Relaxed surfaces of GaN2Si2 (P-3m1)

Miller indices refer to the conventional cell with roughly a = 2.9 Å, c = 18.4 Å. A slab's termination, or an adsorbate's site, needn't be the most stable one. Unless it was free, the lattice is the bulk crystal's, which may come from another functional.

A (0001) slab (2 Ga, 4 N and 4 Si atoms), relaxed in r2SCAN+rVV10:
10
Lattice="2.8721 0 0 -1.436 2.4873 0 0 0 30.3185" pbc="T T F"
N 1.436 0.829 6.949
Si 0 1.658 7.494
Si 0 1.658 9.914
N 1.436 0.829 10.463
Ga 1.436 0.829 13.903
Ga 0 1.658 16.415
N 0 1.658 19.855
Si 1.436 0.829 20.405
Si 1.436 0.829 22.825
N 0 1.658 23.37
